Relaxed crystal structures

Ni2Zn3Si (Fd-3m), relaxed in r2SCAN:
{"group": "Fd-3m", "origin": 2, "cell": {"a": 10.592}, "sites": [["Si", "16d", 0.5, 0.5, 0.5], ["Ni", "32e", 0.2887, 0.2887, 0.2887], ["Zn", "48f", 0.3123, 0.125, 0.125]]}

MgNiPt4Zn4 (P4/m), relaxed in r2SCAN:
{"group": "P4/m", "cell": {"a": 6.328, "c": 3.478}, "sites": [["Ni", "1a", 0, 0, 0], ["Mg", "1d", 0.5, 0.5, 0.5], ["Pt", "4j", 0.3931, 0.1915, 0], ["Zn", "4k", 0.1003, 0.2886, 0.5]]}

NiPtZn3Si (F-43m), relaxed in r2SCAN:
{"group": "F-43m", "cell": {"a": 10.974}, "sites": [["Ni", "16e", 0.1635, 0.1635, 0.1635], ["Pt", "16e", 0.5929, 0.5929, 0.5929], ["Si", "16e", 0.3704, 0.3704, 0.3704], ["Zn", "24f", 0.1794, 0, 0], ["Zn", "24g", 0.5491, 0.25, 0.25]]}

TiNiPt3Zn3 (Pm), relaxed in r2SCAN:
{"group": "Pm", "cell": {"a": 4.505, "b": 2.86, "c": 8.902, "beta": 102.56}, "sites": [["Ni", "1a", 0, 0, 0], ["Zn", "1b", 0.5007, 0.5, -0.0098], ["Pt", "1a", 0.5106, 0, 0.2351], ["Ti", "1b", 0.0167, 0.5, 0.2363], ["Pt", "1a", 0.0286, 0, 0.4923], ["Zn", "1b", 0.5323, 0.5, 0.4967], ["Pt", "1a", 0.5346, 0, 0.7503], ["Zn", "1b", 0.0295, 0.5, 0.755]]}

MgNiPt4Zn4 (P21/m), relaxed in r2SCAN:
{"group": "P2_1/m", "cell": {"a": 4.47, "b": 5.711, "c": 10.923, "beta": 89.73}, "sites": [["Ni", "2a", 0, 0, 0], ["Zn", "2e", 0.4989, 0.25, 0.0016], ["Pt", "4f", 0.3833, -0.0026, 0.1921], ["Zn", "2e", 0.8881, 0.25, 0.1896], ["Zn", "2e", 0.1109, 0.25, 0.8115], ["Pt", "4f", 0.8018, 0.9974, 0.3934], ["Mg", "2e", 0.3006, 0.25, 0.3993], ["Zn", "2e", 0.7026, 0.25, 0.5985]]}

MgNiPt4Zn4 (P-1), relaxed in r2SCAN:
{"group": "P-1", "cell": {"a": 4.476, "b": 5.688, "c": 10.963, "alpha": 89.98, "beta": 89.91, "gamma": 89.9}, "sites": [["Zn", "1a", 0, 0, 0], ["Zn", "1c", 0, 0.5, 0], ["Pt", "2i", 0.4998, 0.2541, 0], ["Mg", "2i", 0.4066, -0.0013, 0.2043], ["Zn", "2i", 0.4058, 0.5033, 0.2081], ["Pt", "2i", 0.9075, 0.2531, 0.2016], ["Pt", "2i", 0.9101, 0.7463, 0.2057], ["Zn", "2i", 0.8122, 0.9988, 0.4017], ["Zn", "2i", 0.8077, 0.5004, 0.4018], ["Ni", "2i", 0.3012, 0.7458, 0.406], ["Pt", "2i", 0.3124, 0.2513, 0.4081]]}

Ni2Pt7Zn7Ga2 (Cmmm), relaxed in r2SCAN:
{"group": "Cmmm", "cell": {"a": 11.895, "b": 11.891, "c": 3.497}, "sites": [["Pt", "2a", 0, 0, 0], ["Ni", "4g", 0.3338, 0, 0], ["Pt", "4i", 0, 0.3393, 0], ["Pt", "8p", 0.1701, 0.1636, 0], ["Zn", "2c", 0.5, 0, 0.5], ["Ga", "4h", 0.174, 0, 0.5], ["Zn", "4j", 0, 0.1713, 0.5], ["Zn", "8q", 0.3361, 0.1624, 0.5]]}

MgNiPt4Zn4 (Pm), relaxed in r2SCAN:
{"group": "Pm", "cell": {"a": 4.469, "b": 5.713, "c": 10.935, "beta": 89.72}, "sites": [["Ni", "2c", 0, 0.2568, 0], ["Zn", "1a", 0.5165, 0, -0.0055], ["Zn", "1b", 0.5037, 0.5, -0.006], ["Pt", "2c", 0.386, 0.2511, 0.1861], ["Zn", "1a", 0.8886, 0, 0.1893], ["Zn", "1b", 0.8891, 0.5, 0.1891], ["Pt", "2c", 0.7997, 0.2536, 0.3932], ["Mg", "1a", 0.2997, 0, 0.3937], ["Zn", "1b", 0.3005, 0.5, 0.3915], ["Pt", "2c", 0.2027, 0.2541, 0.5983], ["Zn", "1a", 0.7034, 0, 0.5966], ["Zn", "1b", 0.7029, 0.5, 0.5965], ["Pt", "2c", 0.6183, 0.2534, 0.8011], ["Mg", "1a", 0.1135, 0, 0.8028], ["Zn", "1b", 0.112, 0.5, 0.8076]]}
